Relaxed structures from a DFT study of SiF2I2 adsorbed on Si-terminated hexagonal MoSi2(10-11)

They can include metastable forms and reference structures, such as a clean host or a free molecule. Learned potentials proposed many of the starting structures, and made any amorphous part.

A slab (F2I2Mo18Si43), relaxed in rev-vdW-DF2 with the first 27 atoms held:
65
Lattice="10.3614 0 0 -1.1248 10.3002 0 0 0 25" pbc="T T F"
Si 4.466 0.665 6
Si 9.451 2.389 6.018
Si 7.545 4.098 6
Si 2.169 5.822 6.018
Si 0.262 7.532 6
Si 5.248 9.255 6.018
Si 1.502 1.751 6.596
Si 4.58 5.184 6.596
Si 7.659 8.617 6.596
Si 7.383 1.099 7.139
Mo 5.476 2.832 7.148
Si 0.1 4.532 7.139
Mo 8.555 6.265 7.148
Si 3.179 7.965 7.139
Mo 1.273 9.699 7.148
Mo 9.818 0.487 7.717
Mo 2.536 3.92 7.717
Mo 5.614 7.354 7.717
Si 3.408 1.566 8.296
Mo 8.417 3.292 8.287
Si 6.487 4.999 8.296
Mo 1.134 6.726 8.287
Si -0.796 8.433 8.296
Mo 4.213 10.159 8.287
Si 0.491 2.657 8.839
Si 3.57 6.09 8.839
Si 6.649 9.524 8.839
Si 1.392 0.372 9.374
Si 6.366 2.106 9.429
Si 4.47 3.806 9.374
Si 9.444 5.539 9.43
Si 7.549 7.239 9.375
Si 2.161 8.971 9.432
Si 8.771 1.477 10.078
Si 1.488 4.914 10.084
Si 4.566 8.348 10.083
Mo 2.341 2.558 10.48
Mo 5.421 5.993 10.479
Mo 8.502 9.423 10.477
Si 4.274 0.841 10.589
Si 7.352 4.276 10.59
Si 0.072 7.706 10.592
Mo 6.706 0.194 11.174
Mo 9.782 3.624 11.171
Mo 2.501 7.056 11.182
Mo 5.26 3.054 11.612
Mo 8.338 6.486 11.616
Mo 1.055 9.922 11.616
Si 0.313 1.28 11.837
Si 3.397 4.712 11.836
Si 6.477 8.15 11.838
Si 7.661 2.403 12.222
Si 0.376 5.834 12.231
Si 3.455 9.273 12.226
Si 8.778 0.02 12.828
Si 3.233 1.737 12.828
Si 1.486 3.447 12.831
Si 6.301 5.164 12.827
Si 4.578 6.889 12.831
Si 9.383 8.604 12.827
I 8.433 2.987 15.686
I 4.7 10.173 15.738
F 5.135 3.112 15.913
Si 6.28 2.146 16.448
F 6.241 2.217 18.036

A slab (F2I2Mo18Si43), relaxed in rev-vdW-DF2 with the first 27 atoms held:
65
Lattice="10.3614 0 0 -1.1248 10.3002 0 0 0 25" pbc="T T F"
Si 4.466 0.665 6
Si 9.451 2.389 6.018
Si 7.545 4.098 6
Si 2.169 5.822 6.018
Si 0.262 7.532 6
Si 5.248 9.255 6.018
Si 1.502 1.751 6.596
Si 4.58 5.184 6.596
Si 7.659 8.617 6.596
Si 7.383 1.099 7.139
Mo 5.476 2.832 7.148
Si 0.1 4.532 7.139
Mo 8.555 6.265 7.148
Si 3.179 7.965 7.139
Mo 1.273 9.699 7.148
Mo 9.818 0.487 7.717
Mo 2.536 3.92 7.717
Mo 5.614 7.354 7.717
Si 3.408 1.566 8.296
Mo 8.417 3.292 8.287
Si 6.487 4.999 8.296
Mo 1.134 6.726 8.287
Si -0.796 8.433 8.296
Mo 4.213 10.159 8.287
Si 0.491 2.657 8.839
Si 3.57 6.09 8.839
Si 6.649 9.524 8.839
Si 1.391 0.373 9.374
Si 6.365 2.106 9.43
Si 4.47 3.806 9.375
Si 9.443 5.537 9.432
Si 7.549 7.239 9.374
Si 2.162 8.973 9.429
Si 8.771 1.48 10.084
Si 1.487 4.915 10.083
Si 4.567 8.344 10.078
Mo 2.342 2.559 10.479
Mo 5.423 5.989 10.477
Mo 8.499 9.424 10.48
Si 4.273 0.842 10.59
Si 7.354 4.272 10.592
Si 0.071 7.708 10.589
Mo 6.703 0.191 11.17
Mo 9.783 3.623 11.182
Mo 2.502 7.06 11.174
Mo 5.259 3.052 11.616
Mo 8.338 6.488 11.616
Mo 1.057 9.921 11.612
Si 0.318 1.278 11.836
Si 3.398 4.717 11.838
Si 6.471 8.147 11.837
Si 7.659 2.4 12.231
Si 0.376 5.839 12.227
Si 3.458 9.27 12.222
Si 8.769 0.014 12.831
Si 3.223 1.731 12.827
Si 1.499 3.455 12.831
Si 6.304 5.171 12.826
Si 4.575 6.886 12.827
Si 9.391 8.604 12.828
I 1.637 6.731 15.744
I 4.242 9.847 15.687
F 0.943 9.971 15.898
Si 2.087 9.009 16.443
F 2.041 9.089 18.031

A slab (F2I2Mo18Si43), relaxed in rev-vdW-DF2 with the first 27 atoms held:
65
Lattice="10.3614 0 0 -1.1248 10.3002 0 0 0 25" pbc="T T F"
Si 4.466 0.665 6
Si 9.451 2.389 6.018
Si 7.545 4.098 6
Si 2.169 5.822 6.018
Si 0.262 7.532 6
Si 5.248 9.255 6.018
Si 1.502 1.751 6.596
Si 4.58 5.184 6.596
Si 7.659 8.617 6.596
Si 7.383 1.099 7.139
Mo 5.476 2.832 7.148
Si 0.1 4.532 7.139
Mo 8.555 6.265 7.148
Si 3.179 7.965 7.139
Mo 1.273 9.699 7.148
Mo 9.818 0.487 7.717
Mo 2.536 3.92 7.717
Mo 5.614 7.354 7.717
Si 3.408 1.566 8.296
Mo 8.417 3.292 8.287
Si 6.487 4.999 8.296
Mo 1.134 6.726 8.287
Si -0.796 8.433 8.296
Mo 4.213 10.159 8.287
Si 0.491 2.657 8.839
Si 3.57 6.09 8.839
Si 6.649 9.524 8.839
Si 1.392 0.372 9.374
Si 6.366 2.106 9.429
Si 4.47 3.806 9.374
Si 9.444 5.539 9.43
Si 7.549 7.239 9.375
Si 2.161 8.971 9.432
Si 8.771 1.477 10.078
Si 1.488 4.914 10.084
Si 4.566 8.348 10.083
Mo 2.341 2.557 10.48
Mo 5.421 5.993 10.479
Mo 8.502 9.423 10.477
Si 4.275 0.841 10.59
Si 7.352 4.276 10.59
Si 0.072 7.705 10.592
Mo 6.706 0.194 11.174
Mo 9.782 3.624 11.17
Mo 2.501 7.056 11.182
Mo 5.26 3.054 11.612
Mo 8.338 6.486 11.616
Mo 1.055 9.922 11.616
Si 0.313 1.28 11.837
Si 3.397 4.712 11.836
Si 6.477 8.15 11.838
Si 7.662 2.403 12.222
Si 0.376 5.834 12.231
Si 3.455 9.272 12.227
Si 8.778 0.019 12.827
Si 3.233 1.737 12.828
Si 1.486 3.447 12.831
Si 6.301 5.164 12.827
Si 4.578 6.889 12.831
Si 9.383 8.604 12.826
I 8.447 2.986 15.679
I 4.704 10.179 15.735
F 5.151 3.12 15.935
Si 6.298 2.147 16.454
F 6.274 2.21 18.044

A slab (F2I2Mo18Si43), relaxed in rev-vdW-DF2 with the first 27 atoms held:
65
Lattice="10.3614 0 0 -1.1248 10.3002 0 0 0 25" pbc="T T F"
Si 4.466 0.665 6
Si 9.451 2.389 6.018
Si 7.545 4.098 6
Si 2.169 5.822 6.018
Si 0.262 7.532 6
Si 5.248 9.255 6.018
Si 1.502 1.751 6.596
Si 4.58 5.184 6.596
Si 7.659 8.617 6.596
Si 7.383 1.099 7.139
Mo 5.476 2.832 7.148
Si 0.1 4.532 7.139
Mo 8.555 6.265 7.148
Si 3.179 7.965 7.139
Mo 1.273 9.699 7.148
Mo 9.818 0.487 7.717
Mo 2.536 3.92 7.717
Mo 5.614 7.354 7.717
Si 3.408 1.566 8.296
Mo 8.417 3.292 8.287
Si 6.487 4.999 8.296
Mo 1.134 6.726 8.287
Si -0.796 8.433 8.296
Mo 4.213 10.159 8.287
Si 0.491 2.657 8.839
Si 3.57 6.09 8.839
Si 6.649 9.524 8.839
Si 1.391 0.372 9.375
Si 6.365 2.104 9.432
Si 4.471 3.805 9.374
Si 9.445 5.54 9.429
Si 7.549 7.239 9.374
Si 2.161 8.973 9.43
Si 8.77 1.481 10.083
Si 1.488 4.91 10.078
Si 4.567 8.347 10.084
Mo 2.344 2.556 10.477
Mo 5.42 5.991 10.48
Mo 8.5 9.426 10.479
Si 4.275 0.839 10.592
Si 7.353 4.274 10.59
Si 0.069 7.709 10.59
Mo 6.704 0.189 11.182
Mo 9.785 3.627 11.174
Mo 2.5 7.058 11.17
Mo 5.259 3.055 11.616
Mo 8.339 6.488 11.612
Mo 1.056 9.919 11.616
Si 0.319 1.283 11.839
Si 3.392 4.714 11.837
Si 6.476 8.145 11.836
Si 7.658 2.406 12.227
Si 0.379 5.837 12.222
Si 3.455 9.267 12.231
Si 8.782 0.022 12.831
Si 3.225 1.737 12.827
Si 1.496 3.453 12.827
Si 6.312 5.171 12.828
Si 4.565 6.881 12.831
Si 9.38 8.598 12.827
I 8.905 3.322 15.737
I 1.176 6.416 15.681
F 8.242 6.567 15.918
Si 9.38 5.591 16.448
F 9.347 5.661 18.037
